Relaxed crystal structures

Ca2VO4 (Cmce), relaxed in r2SCAN+U:
{"group": "Cmce", "cell": {"a": 12.394, "b": 5.195, "c": 5.158}, "sites": [["Ca", "8d", 0.3471, 0, 0], ["V", "4a", 0, 0, 0], ["O", "8d", 0.163, 0, 0], ["O", "8f", 0, 0.1905, 0.2963]]}

Ba2VO4 (I4/mmm), relaxed in r2SCAN+U:
{"group": "I4/mmm", "cell": {"a": 4.037, "c": 13.047}, "sites": [["Ba", "4e", 0, 0, 0.3596], ["V", "2a", 0, 0, 0], ["O", "4c", 0, 0.5, 0], ["O", "4e", 0, 0, 0.1441]]}

K2V2O5 (P4/mmm), relaxed in r2SCAN+U:
{"group": "P4/mmm", "cell": {"a": 3.757, "c": 8.277}, "sites": [["K", "1a", 0, 0, 0], ["K", "1b", 0, 0, 0.5], ["V", "2h", 0.5, 0.5, 0.2189], ["O", "1c", 0.5, 0.5, 0], ["O", "4i", 0, 0.5, 0.2589]]}
